Relaxed point defects in Ba3SnO4 (Pmn21)

Each is one defect in a periodic cell, named by the atoms that it adds and removes. Nearby atoms may have rearranged, and its site needn't be the most stable one. Unless it was free, the lattice is the bulk crystal's, which may come from another functional.

O in place of one Ba atom (Ba23O33Sn8, charge -2), loosely relaxed in r2SCAN:
64
Lattice="0 0 -11.1465 10.4525 0 -5.5732 0 -11.1224 -5.5732" pbc="T T T"
Ba 8.036 -9.468 -19.555
O 5.448 -6.031 -16.756
Sn 5.639 -9.768 -16.676
Ba 7.974 -6.88 -16.654
O 2.523 -9.998 -16.648
O 7.796 -9.787 -16.606
O 7.864 -4.131 -16.627
O 5.353 -3.776 -14.779
O 5.386 -9.746 -14.628
Ba 5.024 -6.951 -14.369
Ba 2.787 -4.109 -14.162
O 0.136 -10.352 -14.089
Ba 2.714 -9.696 -14.083
O 7.453 -6.927 -14.02
Ba 8.011 -9.592 -13.872
O 2.317 -6.951 -13.86
O 7.803 -1.347 -13.863
Ba 5.342 -1.181 -13.94
Sn 0.323 -6.771 -13.751
Ba 7.862 -4.171 -13.803
O 10.095 -7.414 -12.42
O 0.073 -7.209 -11.869
O 0.122 -1.548 -11.92
O 5.111 -6.007 -11.847
Ba 7.615 -6.92 -11.282
O 5.424 -0.659 -11.258
Ba 0.055 -9.819 -11.158
Sn 4.869 -4.119 -11.165
O 7.658 -9.777 -11.077
Sn 5.434 -9.683 -11.107
Ba 2.841 -7.095 -11.144
O 8.264 -4.286 -11.126
O 2.719 -4.248 -11.051
Ba 0.111 -4.092 -11.131
Ba 8.109 -1.556 -11.144
Ba 2.718 -1.365 -11.144
O 2.55 -9.727 -10.989
O 9.924 -7.523 -9.73
O 5.143 -4.436 -9.157
O 5.306 -9.598 -9.047
Sn 0.213 -6.99 -8.709
O 0.132 -10.469 -8.475
O 2.342 -6.916 -8.491
O 0.049 -4.933 -8.547
Ba 7.875 -4.219 -8.518
Sn 0.259 -1.293 -8.379
Ba 5.297 -1.309 -8.431
O 7.737 -1.39 -8.28
O 2.527 -1.31 -8.328
Ba 2.675 -9.656 -8.2
Ba 2.645 -4.192 -8.158
O 7.514 -6.846 -8.122
Ba 5.046 -6.958 -7.946
O 0.132 -1.233 -6.366
O 5.302 -0.582 -5.74
Ba 0.049 -9.622 -5.623
Ba 0.233 -5.121 -5.646
Sn 5.665 -4.016 -5.632
Ba 2.665 -1.336 -5.562
Ba 7.994 -1.335 -5.574
O 2.47 -3.941 -5.532
Sn 0.29 -1.399 -2.811
O 0.099 -4.811 -2.698
O 2.538 -1.36 -2.713

O in place of one Ba atom (Ba23O33Sn8, charge -4), loosely relaxed in r2SCAN:
64
Lattice="0 0 -11.1465 10.4525 0 -5.5732 0 -11.1224 -5.5732" pbc="T T T"
Ba 8.06 -9.641 -19.671
O 10.104 -2.612 -17.772
O 7.989 -9.652 -16.994
O 5.18 -6.182 -16.828
Sn 5.062 -9.689 -16.746
Ba 7.712 -7.127 -16.661
O 2.921 -9.767 -16.642
Ba 10.345 -4.591 -16.463
O 7.568 -4.29 -16.506
O 10.189 -10.709 -15.081
O 5.309 -9.5 -14.689
O 5.186 -4.148 -14.559
O 0.105 -10.618 -14.178
Ba 2.598 -9.746 -14.108
Sn 0.257 -7.026 -13.9
O 7.811 -1.329 -13.871
Ba 5.25 -1.112 -13.866
Ba 8.262 -9.589 -13.793
O 2.464 -6.929 -13.768
Ba 5.236 -6.909 -13.809
O 7.713 -6.815 -13.752
Ba 2.512 -4.015 -13.758
Ba 7.797 -4.042 -13.834
O 10.409 -11.089 -12.462
O 0.062 -7.008 -11.853
Ba 0.127 -9.676 -11.633
Ba 2.001 -1.267 -11.288
O 7.484 -9.608 -11.195
O 5.31 -0.598 -11.173
Sn 5.3 -9.665 -11.138
O 5.313 -6.168 -11.071
Ba 10.407 -4.091 -11.133
Ba 8.035 -1.076 -11.12
Ba 2.742 -7.001 -11.026
Ba 8.014 -6.96 -11.01
O 7.705 -4.2 -10.969
Sn 5.549 -4.104 -11.032
O 2.54 -9.717 -10.853
O 2.39 -4.272 -10.941
O 5.354 -9.622 -9.074
O 5.366 -3.904 -9.002
Sn 0.259 -1.494 -8.419
Sn 10.123 -1.413 -8.391
Ba 5.3 -1.206 -8.418
Ba 5.167 -7.074 -8.327
O 0.041 -4.784 -8.257
Ba 2.785 -4.049 -8.313
O 2.539 -1.319 -8.301
O 7.874 -1.236 -8.264
Ba 1.955 -9.836 -8.216
O 7.645 -6.872 -8.209
Sn 0.216 -6.81 -8.169
O 2.421 -6.814 -8.2
Ba 7.998 -4.143 -8.141
O 0.12 -1.56 -6.425
O 0.075 -6.777 -6.159
O 5.226 -0.581 -5.735
Ba 2.596 -6.844 -5.454
Sn 5.4 -4.131 -5.458
Ba 8.259 -1.106 -5.521
O 2.453 -4.179 -5.391
Ba 2.609 -1.316 -5.398
O 0.042 -5.062 -3.068
O 2.694 -1.331 -2.67

O in place of one Ba atom (Ba23O33Sn8, charge -3, atomic moments summing to 0.7 μB), loosely relaxed in r2SCAN:
64
Lattice="0 0 -11.1465 10.4525 0 -5.5732 0 -11.1224 -5.5732" pbc="T T T"
Ba 8.064 -9.476 -19.575
O 2.547 -9.944 -16.697
Sn 5.642 -9.761 -16.668
Ba 7.997 -6.871 -16.667
O 5.46 -6.028 -16.749
O 7.804 -9.792 -16.607
O 7.848 -4.112 -16.623
O 5.328 -3.787 -14.761
O 5.362 -9.757 -14.62
Ba 5.009 -6.957 -14.395
O 0.113 -10.486 -14.266
Ba 2.722 -4.172 -14.152
Ba 2.651 -9.667 -14.096
O 7.435 -6.954 -14.055
Ba 8.026 -9.586 -13.901
O 7.821 -1.392 -13.857
Ba 5.357 -1.209 -13.934
O 2.334 -6.945 -13.815
Ba 7.877 -4.221 -13.796
Sn 0.268 -6.929 -13.59
O 10.001 -7.412 -12.439
O 5.16 -5.917 -11.922
O 0.117 -1.43 -11.907
O 0.258 -6.7 -11.52
Ba 7.624 -6.922 -11.269
O 5.429 -0.645 -11.265
Ba 0.068 -9.707 -11.204
O 7.649 -9.782 -11.092
Sn 5.43 -9.69 -11.099
Ba 2.911 -7.034 -11.128
O 8.315 -4.283 -11.133
O 2.77 -4.165 -11.076
Ba 0.13 -4.093 -11.149
Sn 4.917 -4.071 -11.135
Ba 8.12 -1.548 -11.126
Ba 2.717 -1.328 -11.13
O 2.556 -9.712 -11.039
O 9.939 -7.483 -9.791
O 5.108 -4.51 -9.141
O 5.292 -9.624 -9.041
Sn 0.185 -7.057 -8.737
O 0.127 -10.506 -8.566
O 0.017 -5.009 -8.614
O 2.318 -6.936 -8.48
Ba 7.915 -4.276 -8.522
Sn 0.252 -1.37 -8.351
Ba 5.302 -1.307 -8.423
O 7.743 -1.433 -8.277
O 2.527 -1.329 -8.31
Ba 2.661 -9.662 -8.249
Ba 2.589 -4.218 -8.164
O 7.449 -6.886 -8.128
Ba 5.015 -6.98 -7.904
O 0.134 -1.122 -6.342
Ba 0.061 -9.582 -5.669
O 5.295 -0.584 -5.747
Sn 5.65 -4.009 -5.616
Ba 7.988 -1.34 -5.568
Ba 0.255 -5.263 -5.546
O 2.45 -3.934 -5.549
Ba 2.661 -1.341 -5.549
Sn 0.294 -1.416 -2.806
O 0.078 -4.925 -2.734
O 2.537 -1.363 -2.703

O in place of one Sn atom (Ba24O33Sn7, charge +2), loosely relaxed in r2SCAN:
64
Lattice="0 0 -11.1465 10.4525 0 -5.5732 0 -11.1224 -5.5732" pbc="T T T"
Ba 7.782 -9.796 -19.498
O 10.371 -1.38 -17.304
O 5.265 -6.245 -16.952
Ba 7.887 -6.994 -16.887
Ba 10.428 -9.822 -16.774
Ba 10.409 -4.203 -16.759
O 2.436 -9.914 -16.655
Sn 5.408 -9.775 -16.735
O 7.631 -9.829 -16.683
O 7.648 -4.271 -16.682
O 10.442 -7.17 -15.996
O 5.339 -9.753 -14.686
O 5.275 -4.108 -14.727
O 10.41 -10.413 -14.089
O 0.051 -10.42 -13.968
O 2.938 -7.045 -13.971
O 8.304 -7.032 -13.975
Ba 5.413 -6.921 -13.996
Sn 10.45 -6.789 -13.991
O 10.444 -4.782 -13.966
Ba 2.752 -9.689 -13.903
Ba 7.889 -9.702 -13.923
Ba 2.671 -4.374 -13.949
Ba 7.868 -4.097 -13.934
Ba 5.055 -1.41 -13.931
O 7.493 -1.417 -13.938
O 10.446 -7.228 -11.991
Ba 2.621 -7.009 -11.26
O 5.296 -6.242 -11.286
Ba 7.84 -1.434 -11.262
O 5.226 -0.696 -11.327
Sn 5.396 -9.74 -11.17
Sn 5.418 -4.2 -11.21
Ba 10.437 -4.228 -11.164
O 2.444 -9.86 -11.088
O 7.637 -9.823 -11.097
Ba 10.424 -9.789 -11.086
O 2.41 -4.288 -11.087
O 7.647 -4.254 -11.121
Ba 2.625 -1.467 -11.141
Ba 7.9 -6.982 -11.043
O 5.254 -4.019 -9.174
O 5.19 -9.802 -9.127
Ba 5.117 -7.014 -8.461
O 8.394 -1.464 -8.512
Ba 5.232 -1.38 -8.465
Ba 2.56 -9.71 -8.376
O 7.582 -7.067 -8.396
O 2.141 -7.032 -8.409
O 10.329 -4.955 -8.418
Ba 2.665 -4.258 -8.357
Ba 7.802 -4.238 -8.361
Sn 0.306 -1.356 -8.308
O 2.534 -1.399 -8.312
Sn 10.411 -1.281 -8.144
O 0.068 -1.518 -6.251
O 5.282 -0.637 -5.939
O 2.451 -4.329 -5.551
Sn 5.405 -4.211 -5.618
Ba 2.702 -1.463 -5.553
Ba 2.651 -7.037 -5.525
Ba 7.771 -1.43 -5.438
O 0.206 -3.483 -2.912
O 1.985 -1.42 -2.859

Ba in place of one O atom (Ba25O31Sn8, charge +2), loosely relaxed in r2SCAN:
64
Lattice="0 0 -11.1465 10.4525 0 -5.5732 0 -11.1224 -5.5732" pbc="T T T"
Ba 8.179 -9.807 -19.54
Sn 5.665 -9.561 -16.862
O 7.677 -9.874 -16.677
Ba 7.832 -6.878 -16.727
Ba 10.353 -4.334 -16.639
O 7.627 -4.199 -16.642
Ba 10.385 -9.504 -16.408
Ba 2.691 -9.802 -16.139
O 0.608 -10.647 -14.89
O 5.154 -9.619 -14.814
O 5.229 -4.113 -14.652
O 10.41 -10.583 -14.047
Ba 5.155 -6.824 -14.041
Ba 7.63 -9.758 -13.906
O 7.612 -7.097 -13.875
Ba 2.587 -4.228 -13.873
Ba 7.853 -4.123 -13.918
Ba 5.185 -1.354 -13.866
Sn 0.241 -7.113 -13.827
O 7.66 -1.401 -13.821
O 2.426 -7.058 -13.719
Ba 2.894 -9.852 -13.09
O 0.035 -6.926 -11.769
Ba 10.189 -9.738 -11.609
O 5.282 -6.026 -11.492
O 4.771 -0.275 -11.476
Ba 10.374 -4.281 -11.236
Ba 8.15 -1.377 -11.176
O 7.697 -9.799 -11.065
Ba 7.833 -6.895 -11.148
O 2.387 -4.259 -11.089
Sn 5.499 -4.054 -11.102
O 7.673 -4.143 -11.096
Ba 2.464 -1.79 -11.141
Sn 5.545 -9.605 -10.983
Ba 2.749 -6.828 -11.02
O 2.438 -9.63 -10.714
O 5.327 -4.213 -9.065
O 5.433 -9.849 -8.966
Ba 5.15 -1.359 -8.659
O 0.024 -4.957 -8.461
Ba 5.247 -6.957 -8.379
Ba 7.95 -4.162 -8.355
Sn 0.421 -1.356 -8.388
O 7.619 -1.414 -8.377
Ba 2.692 -9.803 -8.308
Ba 2.735 -4.176 -8.277
O 7.695 -7.073 -8.239
Sn 0.311 -6.964 -8.224
O 2.486 -6.833 -8.189
O 2.531 -1.47 -8.147
O 0.142 -0.698 -6.471
O 10.33 -1.757 -6.428
O 0.004 -6.878 -6.185
O 5.118 -0.354 -6.089
O 5.228 -6.058 -5.839
Ba 7.775 -1.428 -5.679
Sn 5.446 -4.05 -5.553
O 2.395 -4.104 -5.516
Ba 2.658 -6.619 -5.442
Ba 2.669 -1.471 -5.45
O 0.066 -5.117 -3.109
Sn 0.143 -1.507 -2.862
O 2.333 -1.479 -2.697

Ba in place of one O atom (Ba25O31Sn8, charge +4), relaxed in r2SCAN:
64
Lattice="0 0 -11.1465 10.4525 0 -5.5732 0 -11.1224 -5.5732" pbc="T T T"
Ba 7.797 -9.804 -19.566
Ba 7.699 -6.928 -17.185
Ba 10.28 -3.696 -17.088
Ba 10.376 -10.12 -17.024
Sn 5.529 -9.68 -16.759
O 7.714 -9.733 -16.759
O 7.735 -4.2 -16.719
O 2.436 -9.791 -16.519
O 5.309 -9.637 -14.716
O 5.338 -4.202 -14.707
O 8.073 -7.037 -14.578
Ba 5.626 -6.908 -14.224
O 0.086 -10.618 -14.076
Ba 8.02 -9.702 -13.997
Sn 0.305 -6.941 -13.98
O 2.418 -6.898 -13.991
Ba 2.776 -4.163 -13.991
Ba 8.037 -4.137 -13.968
Ba 5.215 -1.353 -13.984
O 7.682 -1.406 -13.953
Ba 2.727 -9.762 -13.895
O 10.339 -5.251 -13.174
O 5.548 -6.009 -11.813
Ba 3.172 -6.833 -11.556
O 5.313 -0.566 -11.401
O 7.584 -9.707 -11.173
Sn 5.449 -9.634 -11.183
Sn 5.465 -4.056 -11.228
Ba 7.903 -1.383 -11.204
Ba 2.725 -1.23 -11.168
Ba 7.796 -6.907 -11.07
O 7.57 -4.034 -11.108
Ba 10.383 -9.986 -10.978
O 1.926 -8.858 -10.801
Ba 10.424 -4.061 -10.83
O 1.717 -4.981 -10.624
Ba 0.24 -6.902 -9.967
O 5.203 -9.817 -9.155
O 5.095 -4.37 -9.234
O 0.034 -10.507 -8.816
O 7.416 -7.061 -8.623
Ba 5.189 -1.294 -8.58
Ba 4.971 -7.001 -8.504
Ba 2.544 -9.727 -8.399
Ba 7.642 -4.153 -8.405
Sn 0.277 -1.532 -8.398
O 7.636 -1.498 -8.352
O 2.453 -1.404 -8.344
O 10.405 -4.965 -8.222
Ba 2.504 -4.273 -8.226
O 2.117 -7.053 -7.819
Sn 0.19 -7.145 -7.011
O 0.153 -1.578 -6.351
O 5.339 -6.039 -6.03
O 5.159 -0.474 -6.027
Ba 7.687 -1.317 -5.703
Sn 5.514 -4.054 -5.588
Ba 2.77 -1.564 -5.609
Ba 3.04 -7.079 -5.373
O 2.527 -4.137 -5.375
O 0.254 -6.859 -4.933
Sn 0.247 -1.366 -2.878
O 2.436 -1.374 -2.778
O 0.096 -1.205 -0.827

Ba in place of one O atom (Ba25O31Sn8, charge -2), loosely relaxed in r2SCAN:
64
Lattice="0 0 -11.1465 10.4525 0 -5.5732 0 -11.1224 -5.5732" pbc="T T T"
Ba 7.973 -9.68 -19.552
O 10.424 -1.631 -17.514
O 5.266 -6.173 -16.779
Ba 10.39 -4.257 -16.834
Sn 5.868 -9.751 -16.717
Ba 2.819 -9.708 -16.694
Ba 7.94 -6.925 -16.65
O 7.923 -9.816 -16.565
O 7.661 -4.224 -16.633
O 5.463 -9.656 -14.704
O 5.259 -3.967 -14.693
O 10.409 -10.616 -14.159
O 10.412 -4.937 -14.221
Ba 5.154 -6.991 -14.111
Sn 0.243 -6.998 -13.932
O 7.616 -6.906 -13.881
Ba 2.71 -4.162 -13.893
Ba 7.854 -4.128 -13.903
Ba 5.186 -1.193 -13.855
O 0.071 -10.396 -13.805
Ba 7.983 -9.704 -13.808
O 2.416 -6.838 -13.76
O 7.652 -1.334 -13.837
Ba 2.688 -9.707 -13.664
O 0.033 -7.066 -11.878
O 10.325 -6.761 -11.847
O 5.207 -6.122 -11.442
Ba 0.034 -9.774 -11.19
Sn 5.396 -4.112 -11.175
Ba 2.586 -1.636 -11.195
O 5.51 -0.653 -11.207
O 2.552 -9.758 -11.107
O 7.636 -9.773 -11.061
Ba 10.341 -9.784 -11.122
Sn 5.419 -9.694 -11.141
Ba 2.701 -6.914 -11.088
Ba 7.765 -6.936 -11.139
O 2.407 -4.234 -11.086
O 7.615 -4.184 -11.075
Ba 10.396 -4.173 -11.105
Ba 8.031 -1.44 -11.097
O 5.278 -9.64 -9.1
O 5.2 -4.088 -9.141
Ba 2.514 -9.751 -8.562
Ba 5.188 -1.253 -8.524
Ba 2.627 -4.133 -8.366
Sn 0.325 -1.309 -8.384
Sn 0.21 -6.95 -8.289
O 2.386 -6.763 -8.31
Ba 7.771 -4.195 -8.336
O 7.647 -1.401 -8.261
Ba 5.109 -7.098 -8.161
O 7.583 -6.903 -8.222
O 2.489 -1.389 -8.196
O 0.112 -1.55 -6.355
O 5.254 -0.592 -5.752
Sn 5.464 -4.132 -5.567
Ba 7.845 -1.391 -5.569
Ba 2.511 -6.69 -5.512
O 2.432 -4.122 -5.504
Ba 2.727 -1.475 -5.529
O 0.003 -4.955 -2.93
Sn 0.145 -1.512 -2.827
O 2.368 -1.459 -2.792

Ba in place of one O atom (Ba25O31Sn8, charge -4), loosely relaxed in r2SCAN:
64
Lattice="0 0 -11.1465 10.4525 0 -5.5732 0 -11.1224 -5.5732" pbc="T T T"
Ba 7.911 -9.721 -19.488
O 10.4 -1.758 -17.56
O 5.232 -6.052 -16.913
Ba 10.37 -4.353 -16.815
O 7.973 -9.937 -16.663
Ba 2.908 -9.761 -16.747
Ba 7.899 -6.885 -16.706
O 7.638 -4.146 -16.603
Sn 5.917 -9.464 -16.506
O 5.237 -3.979 -14.7
O 5.293 -9.889 -14.477
Ba 5.234 -6.967 -14.195
O 10.385 -10.607 -14.149
O 10.441 -4.888 -14.141
Sn 0.274 -7.021 -13.963
Ba 7.942 -9.651 -13.861
Ba 2.701 -4.181 -13.916
Ba 7.824 -4.08 -13.888
O 7.602 -1.311 -13.865
O 0.068 -10.39 -13.825
O 2.463 -6.851 -13.792
Ba 5.144 -1.082 -13.765
Ba 2.737 -9.714 -13.679
O 7.66 -6.744 -13.739
O 0.081 -7.114 -11.912
O 10.386 -6.791 -11.827
Ba 0.014 -9.763 -11.229
Sn 5.411 -9.685 -11.192
O 5.247 -6.224 -11.158
Ba 10.38 -4.182 -11.163
Ba 2.552 -1.676 -11.212
O 5.428 -0.539 -11.172
O 2.544 -9.802 -11.115
O 7.629 -9.751 -11.087
Ba 10.365 -9.725 -11.084
Ba 2.723 -6.953 -11.134
Ba 7.811 -6.958 -11.095
O 2.394 -4.271 -11.066
Sn 5.424 -4.201 -11.132
Ba 7.944 -1.413 -11.103
O 7.624 -4.188 -11.035
O 5.255 -9.652 -9.149
O 5.235 -4.073 -9.104
Ba 2.486 -9.77 -8.573
Ba 5.21 -1.314 -8.507
O 2.376 -6.789 -8.361
Ba 2.66 -4.163 -8.352
Sn 0.322 -1.298 -8.411
Ba 5.14 -7.094 -8.261
Sn 0.186 -6.923 -8.282
O 7.612 -6.849 -8.274
Ba 7.826 -4.208 -8.312
O 7.715 -1.373 -8.271
O 2.477 -1.432 -8.218
O 0.08 -1.574 -6.393
O 5.25 -0.588 -5.773
Ba 2.567 -6.734 -5.554
Sn 5.45 -4.035 -5.584
Ba 7.854 -1.349 -5.576
O 2.421 -4.144 -5.512
Ba 2.729 -1.47 -5.543
O 0.04 -4.975 -2.951
Sn 0.072 -1.51 -2.859
O 2.346 -1.482 -2.82

Ba in place of one O atom (Ba25O31Sn8, charge +3, atomic moments summing to 0.5 μB), relaxed in r2SCAN:
64
Lattice="0 0 -11.1465 10.4525 0 -5.5732 0 -11.1224 -5.5732" pbc="T T T"
Ba 7.793 -9.775 -19.558
Ba 10.289 -3.761 -17.182
Ba 10.357 -10.07 -17.052
Ba 7.618 -6.952 -17.128
O 7.68 -9.753 -16.749
Sn 5.486 -9.704 -16.738
O 7.735 -4.209 -16.706
O 2.457 -9.826 -16.517
O 5.295 -9.642 -14.695
O 5.325 -4.285 -14.687
O 8.018 -7.028 -14.522
O 0.071 -10.648 -14.088
Ba 5.593 -6.938 -14.099
Ba 8.029 -9.711 -13.999
O 2.424 -6.924 -13.958
Ba 2.735 -4.194 -14.002
Ba 8.035 -4.15 -13.977
Ba 5.208 -1.365 -13.972
Ba 2.71 -9.749 -13.893
Sn 0.254 -6.984 -13.893
O 7.672 -1.398 -13.941
O 10.379 -5.24 -13.306
O 5.535 -6.088 -11.634
Ba 3.093 -6.841 -11.516
O 5.292 -0.596 -11.378
O 7.596 -9.698 -11.166
Sn 5.453 -9.639 -11.182
Sn 5.473 -4.083 -11.231
Ba 7.906 -1.389 -11.191
Ba 2.7 -1.277 -11.157
O 7.583 -4.054 -11.122
Ba 10.408 -9.927 -10.952
Ba 7.894 -6.907 -11.032
Ba 10.451 -4.105 -10.89
O 1.965 -8.944 -10.82
O 1.775 -4.87 -10.629
Ba 0.179 -6.845 -10.009
O 5.203 -9.814 -9.151
O 5.119 -4.246 -9.217
O 0.022 -10.544 -8.874
Ba 4.968 -6.957 -8.587
O 7.42 -7.029 -8.593
Ba 5.186 -1.309 -8.551
Ba 2.53 -9.725 -8.401
O 10.407 -4.964 -8.372
Ba 7.664 -4.168 -8.397
Sn 0.266 -1.549 -8.391
O 7.643 -1.485 -8.346
O 2.441 -1.398 -8.336
Ba 2.536 -4.254 -8.225
O 2.232 -7.024 -7.854
Sn 0.27 -7.141 -7.1
O 0.135 -1.553 -6.344
O 5.291 -5.99 -6.116
O 5.177 -0.486 -5.997
Ba 7.725 -1.314 -5.688
Sn 5.489 -4.043 -5.565
Ba 2.747 -1.508 -5.599
O 2.564 -4.064 -5.377
Ba 3.043 -7.062 -5.345
O 0.341 -6.803 -5.086
Sn 0.237 -1.382 -2.865
O 2.433 -1.386 -2.756
O 0.07 -1.189 -0.813

Ba in place of one O atom (Ba25O31Sn8, charge +1, atomic moments summing to 0.5 μB), loosely relaxed in r2SCAN:
64
Lattice="0 0 -11.1465 10.4525 0 -5.5732 0 -11.1224 -5.5732" pbc="T T T"
Ba 8.142 -9.758 -19.525
Sn 5.744 -9.533 -16.876
O 5.232 -6.086 -16.895
Ba 7.907 -6.889 -16.7
Ba 10.351 -4.324 -16.698
O 7.808 -9.929 -16.556
O 7.628 -4.206 -16.644
Ba 10.438 -9.569 -16.45
Ba 2.735 -9.856 -16.221
O 5.183 -9.634 -14.829
O 5.234 -4.028 -14.679
O 0.506 -10.51 -14.629
Ba 5.146 -6.85 -14.153
O 10.431 -4.942 -14.072
O 10.438 -10.567 -14.013
Ba 7.676 -9.735 -13.898
O 7.6 -7.057 -13.911
Ba 2.633 -4.249 -13.901
Ba 7.841 -4.117 -13.916
Ba 5.209 -1.31 -13.884
Sn 0.248 -7.07 -13.84
O 7.675 -1.369 -13.804
O 2.43 -7.031 -13.721
Ba 2.875 -9.807 -13.153
O 0.066 -6.968 -11.779
O 10.37 -6.874 -11.793
O 5.25 -5.982 -11.637
Ba 10.208 -9.773 -11.508
O 4.831 -0.246 -11.51
Ba 7.753 -6.894 -11.171
Ba 10.386 -4.281 -11.204
Ba 8.143 -1.39 -11.158
O 2.391 -4.265 -11.115
O 7.656 -4.154 -11.09
Sn 5.482 -4.05 -11.119
Ba 2.507 -1.803 -11.147
O 7.687 -9.794 -11.043
Sn 5.521 -9.61 -11.008
Ba 2.791 -6.838 -11.026
O 2.51 -9.665 -10.756
O 5.268 -4.283 -9.098
O 5.402 -9.812 -8.992
Ba 5.166 -1.327 -8.675
Ba 7.879 -4.213 -8.353
Sn 0.412 -1.326 -8.373
Ba 2.682 -9.796 -8.316
Sn 0.239 -6.958 -8.257
O 7.675 -6.99 -8.265
Ba 2.705 -4.191 -8.274
O 7.614 -1.425 -8.342
Ba 5.199 -7.051 -8.213
O 2.409 -6.82 -8.238
O 2.542 -1.439 -8.175
O 10.357 -1.696 -6.385
O 0.174 -0.897 -6.38
O 5.147 -0.378 -6.082
Ba 7.758 -1.433 -5.68
Sn 5.443 -4.07 -5.574
Ba 2.565 -6.697 -5.467
O 2.404 -4.12 -5.541
Ba 2.701 -1.49 -5.462
O 0.06 -5.049 -3.034
Sn 0.161 -1.497 -2.832
O 2.354 -1.496 -2.699

Ba in place of one O atom (Ba25O31Sn8, charge -1, atomic moments summing to 0.5 μB), loosely relaxed in r2SCAN:
64
Lattice="0 0 -11.1465 10.4525 0 -5.5732 0 -11.1224 -5.5732" pbc="T T T"
Ba 8.017 -9.681 -19.555
O 10.43 -1.629 -17.488
Sn 5.916 -9.639 -16.843
O 5.246 -6.196 -16.786
Ba 10.375 -4.286 -16.828
Ba 7.957 -6.915 -16.672
O 7.642 -4.228 -16.652
Ba 2.893 -9.805 -16.599
O 7.95 -9.883 -16.511
O 5.344 -9.52 -14.861
O 5.256 -3.97 -14.712
O 10.426 -4.927 -14.2
Ba 5.157 -6.928 -14.084
O 10.44 -10.547 -14.017
Sn 0.245 -6.991 -13.932
O 7.619 -6.876 -13.886
Ba 2.69 -4.188 -13.903
Ba 7.868 -4.128 -13.912
O 7.645 -1.313 -13.85
Ba 5.18 -1.219 -13.905
O 0.104 -10.395 -13.771
Ba 7.929 -9.685 -13.842
O 2.418 -6.87 -13.76
Ba 2.696 -9.75 -13.556
O 0.04 -7.083 -11.883
O 10.365 -6.815 -11.853
O 5.22 -6.137 -11.378
O 5.362 -0.502 -11.313
Ba 10.336 -9.804 -11.172
Sn 5.417 -4.123 -11.181
Ba 0.032 -9.77 -11.13
O 7.669 -9.785 -11.061
Sn 5.442 -9.712 -11.142
Ba 2.7 -6.913 -11.079
Ba 7.795 -6.929 -11.139
O 2.398 -4.266 -11.096
O 7.616 -4.196 -11.089
Ba 10.385 -4.19 -11.107
Ba 2.573 -1.742 -11.149
Ba 7.962 -1.434 -11.144
O 2.564 -9.767 -11.036
O 5.204 -3.992 -9.158
O 5.29 -9.65 -9.108
Ba 5.163 -1.219 -8.566
Ba 2.572 -9.755 -8.515
Ba 7.782 -4.166 -8.353
Sn 0.312 -1.314 -8.355
Sn 0.202 -6.947 -8.304
O 7.614 -6.859 -8.265
O 2.391 -6.799 -8.307
Ba 2.641 -4.167 -8.338
O 7.615 -1.337 -8.273
Ba 5.148 -7.082 -8.197
O 2.478 -1.423 -8.161
O 0.079 -1.562 -6.326
O 5.246 -0.602 -5.787
Sn 5.445 -4.153 -5.586
Ba 7.829 -1.41 -5.588
Ba 2.523 -6.727 -5.527
O 2.419 -4.173 -5.52
Ba 2.724 -1.51 -5.517
O 0.016 -4.944 -2.924
Sn 0.148 -1.465 -2.802
O 2.361 -1.474 -2.761

Sn in place of one O atom (Ba24O31Sn9, charge +2), loosely relaxed in r2SCAN:
64
Lattice="0 0 -11.1465 10.4525 0 -5.5732 0 -11.1224 -5.5732" pbc="T T T"
Ba 7.497 -9.784 -19.55
Sn 5.345 -9.75 -16.876
O 7.476 -9.748 -16.822
O 5.275 -6.172 -16.828
Ba 10.391 -9.649 -16.729
Ba 10.437 -4.146 -16.651
Ba 7.861 -6.937 -16.649
O 7.66 -4.208 -16.59
O 1.745 -9.732 -15.983
O 5.196 -9.126 -14.969
Sn 0.094 -9.684 -14.724
O 5.266 -4.047 -14.614
O 10.366 -10.748 -14.486
Ba 7.525 -9.741 -14.101
Ba 5.278 -6.706 -13.903
Ba 2.595 -4.187 -13.904
Ba 7.947 -4.113 -13.879
O 7.76 -6.98 -13.799
O 7.565 -1.364 -13.795
Sn 0.364 -7.031 -13.663
O 2.469 -6.917 -13.746
Ba 3.14 -9.867 -13.619
Ba 5.139 -1.597 -13.601
Ba 10.195 -9.707 -12.146
O 0.095 -6.814 -11.685
O 7.582 -9.754 -11.31
Sn 5.459 -9.585 -11.331
O 5.378 -6.187 -11.209
O 2.41 -9.641 -11.069
Sn 5.583 -4.172 -11.065
Ba 8.012 -7.001 -11.027
Ba 2.802 -6.89 -11.037
O 7.756 -4.195 -11.018
O 2.44 -4.044 -11.01
Ba 8.009 -1.371 -11.049
Ba 2.457 -1.317 -11.026
O 5.163 -0.641 -10.981
O 5.172 -9.423 -9.324
O 5.383 -4.206 -9.021
Ba 2.73 -9.736 -8.601
O 0.092 -4.895 -8.535
Ba 5.243 -1.648 -8.439
Sn 0.271 -6.914 -8.346
Ba 5.276 -6.823 -8.333
Ba 2.721 -4.221 -8.285
Ba 8.03 -4.217 -8.286
O 7.686 -1.404 -8.312
O 7.775 -7.009 -8.191
O 2.478 -6.937 -8.235
O 2.47 -1.41 -8.197
Sn 0.337 -1.345 -8.23
O 10.407 -1.377 -6.381
O 0.131 -6.959 -6.291
O 0.106 -1.434 -6.23
O 5.164 -0.475 -5.994
Ba 0.044 -4.273 -5.657
Sn 5.444 -4.137 -5.523
Ba 2.746 -1.47 -5.473
Ba 7.809 -1.322 -5.549
Ba 2.683 -7.078 -5.428
O 2.51 -4.222 -5.426
O 0.066 -5.16 -3.117
Sn 0.199 -1.574 -2.834
O 2.399 -1.296 -2.675
